Relaxed structures: amorphous Fe65B24Nb6P5

A learned potential made each cell by melting and quenching, and DFT then relaxed it at 0 K.

A cell of the glass, with its volume free (B23Fe63Nb6P5), relaxed in r2SCAN:
97
Lattice="10.0812 0 0 0 10.0812 0 0 0 10.0812" pbc="T T T"
B 9.114 7.552 0.145
B 5.993 3.693 0.431
Fe 6.079 5.944 0.424
B 8.353 6.016 0.534
Fe 1.454 7.713 0.503
Fe 3.863 4.041 0.588
Fe 3.782 6.701 0.746
Fe 3.55 9.051 0.653
Fe 9.78 9.454 0.754
Fe 3.41 1.439 0.982
Fe 5.71 0.053 1.223
P 1.014 1.505 1.244
B 5.272 2.308 1.241
Fe 9.677 4.006 1.213
Fe 7.349 7.88 1.317
P 7.915 0.304 1.394
Fe 1.771 5.505 1.484
B 5.219 7.997 1.564
Fe 7.329 2.444 1.655
Fe 9.707 6.787 1.995
Fe 1.743 9.6 2.063
Fe 7.54 4.896 2.179
B 3.708 5.36 2.303
Nb 2.332 3.351 2.573
Fe 5.23 3.985 2.637
B 3.847 9.913 2.597
Fe 5.367 6.432 3.016
Fe 3.277 7.841 2.952
Fe 9.054 9.072 3.041
Fe 5.061 1.384 3.194
P 8.77 3.213 3.25
Fe 0.019 1.323 3.291
Fe 0.246 4.879 3.515
Fe 7.843 6.921 3.504
Fe 5.853 8.848 3.502
Fe 7.463 0.776 3.637
Fe 2.477 1.153 3.748
P 1.292 6.934 3.656
B 6.628 5.201 3.978
Fe 6.673 3.037 4.265
Fe 2.985 5.387 4.321
Fe 1.177 9.271 4.345
Fe 3.943 2.835 4.668
B 7.841 8.633 4.721
Fe 8.396 4.9 4.995
P 4.522 7.381 4.957
Fe 3.811 9.729 4.979
Fe 1.393 3.163 5.052
Fe 9.653 7.518 5.074
B 0.795 1.146 5.309
Fe 9.055 0.176 5.378
Fe 9.112 2.603 5.378
Fe 5.313 4.633 5.405
B 7.276 1.511 5.576
Fe 2.369 7.574 5.722
Fe 6.42 9.692 5.791
Fe 0.603 5.457 5.9
Nb 6.803 6.836 5.961
Fe 2.453 1.503 6.511
Fe 3.206 4.116 6.536
Fe 7.036 3.259 6.722
Fe 0.975 9.458 6.711
Nb 5.083 1.692 6.775
Fe 4.1 6.244 6.881
B 9.169 6.648 7.044
B 0.775 7.261 7.05
Fe 8.558 8.638 6.963
Fe 4.703 8.627 7.089
B 3.02 9.715 7.196
B 2.035 5.979 7.267
Fe 7.849 0.974 7.425
Fe 0.142 1.803 7.399
Fe 8.68 4.689 7.403
Fe 1.195 3.868 7.561
B 6.681 8.399 7.746
B 5.812 6.865 8.029
B 6.105 10.026 8.086
B 8.311 2.755 8.247
B 9.508 0.045 8.291
Nb 5.511 4.46 8.269
Fe 2.63 7.886 8.424
Fe 3.149 2.68 8.52
Fe 7.783 6.825 8.706
Fe 0.036 8.271 8.66
Fe 4.218 0.385 8.889
B 9.727 3.519 8.935
B 4.422 6.583 8.937
Fe 2.852 5.249 8.966
Nb 1.657 0.339 9.159
Nb 0.259 5.794 9.168
Fe 6.694 1.769 9.406
Fe 7.782 9.362 9.355
Fe 5.489 8.318 9.538
B 4.805 2.479 9.583
Fe 7.852 4.202 9.705
Fe 9.173 1.653 9.831
Fe 1.454 3.275 9.963

A cell of the glass, with its volume free (B25Fe67Nb6P5), relaxed in r2SCAN:
103
Lattice="10.3019 0 0 0 10.3019 0 0 0 10.3019" pbc="T T T"
B 4.311 10.277 0.041
Fe 5.539 8.477 0.12
Fe 8.267 4.038 0.576
Fe 4.604 4.317 0.58
Fe 8.062 9.384 0.65
B 0.098 2.811 0.698
Fe 3.822 1.837 0.771
Fe 7.603 6.914 0.781
Fe 9.901 7.258 0.944
B 6.514 4.808 1.111
Fe 10.23 4.842 1.107
P 1.787 6.022 1.074
Fe 6.223 2.632 1.393
B 3.205 10.163 1.384
Fe 1.738 8.341 1.478
Nb 0.958 0.82 1.607
B 7.41 0.985 1.559
Fe 5.396 6.392 1.734
B 9.99 9.163 1.701
Fe 5.434 0.207 1.856
Fe 4.061 8.329 2.128
B 3.781 3.371 2.161
Fe 8.772 2.506 2.42
Fe 1.542 3.392 2.386
Fe 6.583 8.396 2.599
Fe 8.753 0.127 2.85
Fe 7.698 5.563 2.832
Fe 3.311 5.685 2.787
Fe 0.633 6.321 2.936
Fe 3.202 1.404 2.985
Fe 8.876 7.837 2.958
B 2.563 9.67 2.955
Fe 5.593 4.252 3.13
P 9.844 4.348 3.39
Fe 0.513 9.25 3.604
Fe 6.416 1.733 3.683
Fe 3.419 3.365 4.122
Fe 5.163 7.032 4.081
Fe 2.509 7.838 4.241
Fe 4.722 9.889 4.155
B 7.368 7.229 4.29
B 8.472 1.482 4.362
Nb 0.507 2.096 4.45
B 4.417 5.13 4.65
B 0.451 7.392 4.581
Fe 7.989 3.546 4.663
Fe 7.167 9.865 4.707
Fe 2.184 0.137 4.84
B 4.035 1.503 4.91
Fe 9.131 5.933 4.913
Nb 1.502 4.91 4.958
Fe 6.568 5.457 5.277
Fe 9.062 8.244 5.305
Fe 5.387 3.234 5.52
B 5.59 1.027 5.59
B 0.818 8.914 5.643
Fe 9.524 0.195 5.677
P 4.388 8.46 5.818
B 3.557 4.377 5.957
Fe 3.514 6.436 5.994
Fe 6.573 7.89 6.079
Fe 7.453 1.616 6.163
Fe 2.864 2.538 6.397
B 0.85 3.117 6.486
Fe 0.891 6.901 6.505
Fe 3.896 0.239 6.668
B 8.066 9.175 6.834
Fe 1.168 0.833 6.957
Fe 9.746 4.684 6.985
Fe 7.26 3.948 7.08
Fe 2.361 8.759 7.085
Fe 8.723 6.935 7.241
Fe 6.211 10.097 7.263
Fe 9.424 2.208 7.44
Fe 1.908 4.663 7.487
P 6.53 6.178 7.504
Fe 10.122 8.897 7.6
Fe 5.336 2.028 7.665
Nb 4.494 4.664 7.993
Fe 4.776 7.892 8.006
B 1.506 2.708 8.078
P 2.853 6.705 8.14
B 7.416 1.998 8.278
Fe 8.495 0.143 8.399
B 1.456 9.9 8.569
Fe 7.197 8.202 8.722
B 4.696 9.905 8.718
Fe 3.047 1.165 8.809
B 8.372 3.462 8.777
Fe 8.356 5.612 9.128
Nb 0.643 6.455 9.081
Fe 10.27 3.806 9.165
Fe 0.608 1.339 9.389
B 4.417 2.824 9.39
B 9.043 7.787 9.399
Fe 6.439 3.441 9.485
Fe 5.945 6.041 9.665
Fe 2.9 8.926 9.671
Fe 6.272 0.773 9.808
Fe 0.096 9.367 9.984
Nb 2.267 3.755 10.11
Fe 8.611 1.714 10.22
Fe 3.63 6.607 10.299

A cell of the glass, with its volume free (B23Fe63Nb6P5), relaxed in r2SCAN:
97
Lattice="10.085 0 0 0 10.085 0 0 0 10.085" pbc="T T T"
B 4.039 7.52 0.002
Fe 0.29 3.308 0.143
Fe 1.865 0.431 0.299
Fe 6.233 8.126 0.29
Fe 5.569 0.353 0.566
B 9.917 1.289 0.606
Fe 5.463 3.059 0.646
Fe 8.188 4.253 0.623
P 8.752 7.876 0.692
Fe 8.026 0.166 0.834
B 6.257 5.075 0.892
Fe 2.536 3.528 1.04
Fe 2.564 6.278 0.991
Fe 9.978 5.915 1.125
Fe 1.056 8.134 1.446
Fe 3.598 8.985 1.494
Fe 7.568 6.261 1.982
Fe 4.997 6.848 2.019
Fe 3.715 1.695 2.056
Fe 8.797 2.381 2.131
Fe 4.271 4.561 2.103
Fe 9.847 9.908 2.218
B 5.566 8.818 2.341
Fe 6.441 1.513 2.359
Fe 7.545 8.658 2.437
B 1.842 9.894 2.383
Fe 1.228 1.873 2.496
Fe 6.82 4.076 2.621
Fe 0.94 4.259 2.587
B 8.888 4.684 2.644
B 4.75 0.158 2.839
B 2.854 7.651 2.764
B 5.1 2.982 3.04
P 1.315 6.459 2.973
B 8.079 0.565 3.11
Fe 9.271 6.984 3.524
Fe 3.357 5.932 3.824
B 0.888 0.091 3.862
B 9.397 3.596 3.91
Fe 2.972 0.303 3.996
Fe 6.586 7.04 4.028
Fe 3.053 3.275 4.065
Fe 4.324 8.353 4.058
Fe 6.335 9.79 4.111
Fe 9.576 1.514 4.214
Fe 4.893 1.574 4.437
B 0.895 2.973 4.457
Fe 5.407 4.505 4.518
Fe 7.282 2.432 4.622
Fe 8.087 5.161 4.687
Nb 8.722 9.146 4.847
Nb 1.586 8.181 4.877
Nb 0.914 5.195 5.083
B 4.781 6.534 5.101
B 3.162 1.655 5.616
Fe 1.229 0.795 5.805
B 7.772 6.955 5.803
Fe 6.02 8.223 5.938
Fe 9.38 3.354 6.094
B 7.072 4.034 6.085
Fe 3.243 5.212 6.249
Fe 6.506 0.665 6.288
P 8.819 1.066 6.324
Fe 9.751 7.041 6.345
Fe 4.045 9.922 6.251
Fe 1.96 3.092 6.375
Nb 4.92 3.04 6.524
Fe 6.073 5.808 6.478
Fe 3.611 7.558 6.483
B 1.656 6.722 6.856
Fe 8.371 5.336 7.317
Fe 9.665 9.218 7.311
Fe 7.572 2.585 7.431
Fe 0.815 4.839 7.734
Fe 7.679 7.854 7.726
Fe 1.848 8.926 7.748
Fe 2.842 1.282 7.778
B 4.633 5.212 7.853
P 5.789 9.334 7.93
Nb 0.231 1.686 8.283
Fe 5.266 7.173 8.317
Fe 7.759 0.178 8.528
Fe 5.471 1.518 8.483
B 8.991 3.642 8.564
Fe 2.775 6.52 8.611
Nb 3.028 3.785 8.68
Fe 6.36 4.236 8.694
Fe 0.27 7.061 8.837
Fe 3.854 9.363 9.027
B 9.566 5.109 9.328
Fe 7.678 6.229 9.505
Fe 10.03 9.398 9.666
Fe 7.782 2.194 9.804
B 1.32 5.145 9.8
P 3.71 1.636 9.897
Fe 4.665 5.548 9.945
B 2.257 8.267 9.861

A cell of the glass, with its volume free (B25Fe67Nb6P5), relaxed in r2SCAN:
103
Lattice="10.2708 0 0 0 10.2708 0 0 0 10.2708" pbc="T T T"
Fe 4.489 3.613 0.066
Fe 0.781 5.429 0.162
B 7.156 5.92 0.269
Fe 3.027 1.504 0.354
Fe 4.916 6.494 0.434
B 3.16 5.353 0.474
B 3.536 8.187 0.732
P 6.626 8.62 0.721
B 5.275 1.695 0.843
Fe 8.66 7.182 0.822
Fe 0.615 0.485 0.861
B 6.178 4.678 0.86
Fe 0.654 8.289 0.894
Fe 4.613 9.994 0.93
Fe 8.671 1.935 1.237
Fe 2.366 3.79 1.495
Nb 8.767 4.665 1.474
Fe 8.699 9.695 1.519
Fe 2.443 6.764 1.688
B 0.101 6.492 1.967
B 1.95 1.778 2.116
Fe 6.369 3.016 2.094
Fe 2.48 9.456 2.239
Fe 4.336 4.935 2.343
Fe 4.788 8.007 2.436
B 9.491 7.964 2.495
Nb 6.534 0.233 2.633
Fe 4.004 1.989 2.629
Fe 0.211 2.779 2.643
B 0.193 9.461 2.642
Fe 6.741 5.628 2.72
Fe 7.228 7.859 2.846
Fe 1.216 5.115 3.042
Fe 9.171 0.955 3.371
Fe 1.077 7.718 3.491
B 2.963 6.374 3.576
Fe 9.047 6.179 3.697
Fe 1.262 0.576 3.802
B 7.34 2.115 3.822
Fe 8.544 3.732 3.784
Fe 2.088 3.005 4.019
B 3.077 8.028 4.123
Fe 4.033 9.847 4.115
Fe 5.827 3.841 4.197
B 3.131 4.864 4.447
Fe 5.453 1.511 4.513
Nb 8.979 8.871 4.536
B 3.953 3.113 4.643
B 7.354 5.124 4.747
Nb 5.043 6.576 4.651
P 6.293 9.108 4.781
B 9.981 0.447 5.324
Fe 9.919 2.461 5.293
Fe 0.682 4.599 5.278
Fe 7.704 0.73 5.424
P 0.06 6.89 5.513
Fe 7.375 7.02 5.483
Fe 2.977 1.342 5.554
B 4.471 4.54 5.596
Fe 2.384 6.601 5.616
Fe 7.327 2.98 5.862
Nb 1.44 9.1 5.87
B 1.497 2.777 6.155
Fe 4.131 8.441 6.19
Fe 8.865 5.153 6.286
Fe 4.837 2.615 6.514
Fe 2.743 4.282 6.544
Fe 6.179 4.959 6.549
Fe 5.266 0.216 6.597
B 8.893 1.903 7.016
Fe 7.054 8.852 7.047
Fe 0.758 1.174 7.118
Fe 9.147 10.031 7.103
B 5.896 6.989 7.24
Fe 9.16 7.598 7.301
B 7.497 6.268 7.479
Fe 1.07 6.197 7.6
Fe 3.933 6.213 7.573
Fe 3.032 0.055 7.651
Fe 0.34 3.672 7.731
B 2.651 8.104 7.692
Fe 7.087 1.183 7.876
Fe 8.033 3.637 7.963
Fe 2.689 2.41 8.144
B 6.014 3.16 8.093
B 4.383 3.911 8.069
Fe 0.77 9.267 8.503
Nb 4.828 8.61 8.829
Fe 5.975 5.187 8.905
Fe 4.868 1.361 8.975
Fe 2.633 4.655 8.967
Fe 8.796 5.613 9
B 1.454 0.927 9.114
Fe 9.413 1.292 9.112
Fe 7.037 7.392 9.12
P 10.165 7.341 9.315
Fe 8.587 9.267 9.346
Fe 2.464 7.132 9.534
P 9.322 3.513 9.741
Fe 2.621 9.584 9.886
Fe 6.908 2.866 10.014
Fe 6.876 0.515 10.237
Fe 1.023 2.73 10.26
